Relaxed structures: YNi4In

In YNi4In, every Ni atom was replaced by Ir or Pt. Each began in the structure of YNi4In, and the atoms and the lattice relaxed within its symmetry.

YNi4In (F-43m), relaxed in GAM (VASP):
{"group": "F-43m", "cell": {"a": 7.12}, "sites": [["In", "4c", 0.25, 0.25, 0.25], ["Ni", "16e", 0.124, 0.124, 0.624], ["Y", "4a", 0, 0, 0]]}

YNi4In (F-43m), relaxed in LDA (VASP):
{"group": "F-43m", "cell": {"a": 6.875}, "sites": [["In", "4c", 0.25, 0.25, 0.25], ["Ni", "16e", 0.124, 0.124, 0.624], ["Y", "4a", 0, 0, 0]]}

YIr4In (F-43m), unstable to distortion according to a learned potential, relaxed in PBEsol (our DFT code):
{"group": "F-43m", "cell": {"a": 7.434}, "sites": [["In", "4c", 0.25, 0.25, 0.25], ["Ir", "16e", 0.1245, 0.1245, 0.6245], ["Y", "4a", 0, 0, 0]]}

YIr4In (F-43m), unstable to distortion according to a learned potential, relaxed in GAM (VASP):
{"group": "F-43m", "cell": {"a": 7.525}, "sites": [["In", "4c", 0.25, 0.25, 0.25], ["Ir", "16e", 0.1245, 0.1245, 0.6245], ["Y", "4a", 0, 0, 0]]}

YIr4In (F-43m), unstable to distortion according to a learned potential, relaxed in LDA (VASP):
{"group": "F-43m", "cell": {"a": 7.405}, "sites": [["In", "4c", 0.25, 0.25, 0.25], ["Ir", "16e", 0.1246, 0.1246, 0.6246], ["Y", "4a", 0, 0, 0]]}

YIr4In (F-43m), unstable to distortion according to a learned potential, relaxed in r2SCAN+rVV10 (our DFT code):
{"group": "F-43m", "cell": {"a": 7.449}, "sites": [["In", "4c", 0.25, 0.25, 0.25], ["Ir", "16e", 0.1244, 0.1244, 0.6244], ["Y", "4a", 0, 0, 0]]}

YIr4In (F-43m), unstable to distortion according to a learned potential, relaxed in HSE06 (our DFT code):
{"group": "F-43m", "cell": {"a": 7.446}, "sites": [["In", "4c", 0.25, 0.25, 0.25], ["Ir", "16e", 0.1243, 0.1243, 0.6243], ["Y", "4a", 0, 0, 0]]}

YPt4In (F-43m), unstable to distortion according to a learned potential, relaxed in PBEsol (our DFT code):
{"group": "F-43m", "cell": {"a": 7.541}, "sites": [["In", "4c", 0.25, 0.25, 0.25], ["Pt", "16e", 0.1246, 0.1246, 0.6246], ["Y", "4a", 0, 0, 0]]}

YPt4In (F-43m), unstable to distortion according to a learned potential, relaxed in GAM (VASP):
{"group": "F-43m", "cell": {"a": 7.687}, "sites": [["In", "4c", 0.25, 0.25, 0.25], ["Pt", "16e", 0.1246, 0.1246, 0.6246], ["Y", "4a", 0, 0, 0]]}

YPt4In (F-43m), unstable to distortion according to a learned potential, relaxed in LDA (VASP):
{"group": "F-43m", "cell": {"a": 7.5}, "sites": [["In", "4c", 0.25, 0.25, 0.25], ["Pt", "16e", 0.1246, 0.1246, 0.6246], ["Y", "4a", 0, 0, 0]]}

YPt4In (F-43m), unstable to distortion according to a learned potential, relaxed in r2SCAN+rVV10 (our DFT code):
{"group": "F-43m", "cell": {"a": 7.56}, "sites": [["In", "4c", 0.25, 0.25, 0.25], ["Pt", "16e", 0.1246, 0.1246, 0.6246], ["Y", "4a", 0, 0, 0]]}

YPt4In (F-43m), unstable to distortion according to a learned potential, relaxed in HSE06 (our DFT code):
{"group": "F-43m", "cell": {"a": 7.574}, "sites": [["In", "4c", 0.25, 0.25, 0.25], ["Pt", "16e", 0.1246, 0.1246, 0.6246], ["Y", "4a", 0, 0, 0]]}

YIr4In (F-43m), held on the lattice of YNi4In, relaxed in r2SCAN (our DFT code):
{"group": "F-43m", "cell": {"a": 6.988}, "sites": [["In", "4c", 0.25, 0.25, 0.25], ["Ir", "16e", 0.1246, 0.1246, 0.6246], ["Y", "4a", 0, 0, 0]]}

YIr4In (F-43m), held on the lattice of YNi4In, relaxed in PBEsol (our DFT code):
{"group": "F-43m", "cell": {"a": 6.949}, "sites": [["In", "4c", 0.25, 0.25, 0.25], ["Ir", "16e", 0.1247, 0.1247, 0.6247], ["Y", "4a", 0, 0, 0]]}

YIr4In (F-43m), held on the lattice of YNi4In, relaxed in GAM (VASP):
{"group": "F-43m", "cell": {"a": 7.12}, "sites": [["In", "4c", 0.25, 0.25, 0.25], ["Ir", "16e", 0.1246, 0.1246, 0.6246], ["Y", "4a", 0, 0, 0]]}

YIr4In (F-43m), held on the lattice of YNi4In, relaxed in LDA (VASP):
{"group": "F-43m", "cell": {"a": 6.875}, "sites": [["In", "4c", 0.25, 0.25, 0.25], ["Ir", "16e", 0.1247, 0.1247, 0.6247], ["Y", "4a", 0, 0, 0]]}

YIr4In (F-43m), held on the lattice of YNi4In, relaxed in r2SCAN+rVV10 (our DFT code):
{"group": "F-43m", "cell": {"a": 6.961}, "sites": [["In", "4c", 0.25, 0.25, 0.25], ["Ir", "16e", 0.1246, 0.1246, 0.6246], ["Y", "4a", 0, 0, 0]]}

YIr4In (F-43m), held on the lattice of YNi4In, relaxed in HSE06 (our DFT code):
{"group": "F-43m", "cell": {"a": 6.993}, "sites": [["In", "4c", 0.25, 0.25, 0.25], ["Ir", "16e", 0.1245, 0.1245, 0.6245], ["Y", "4a", 0, 0, 0]]}
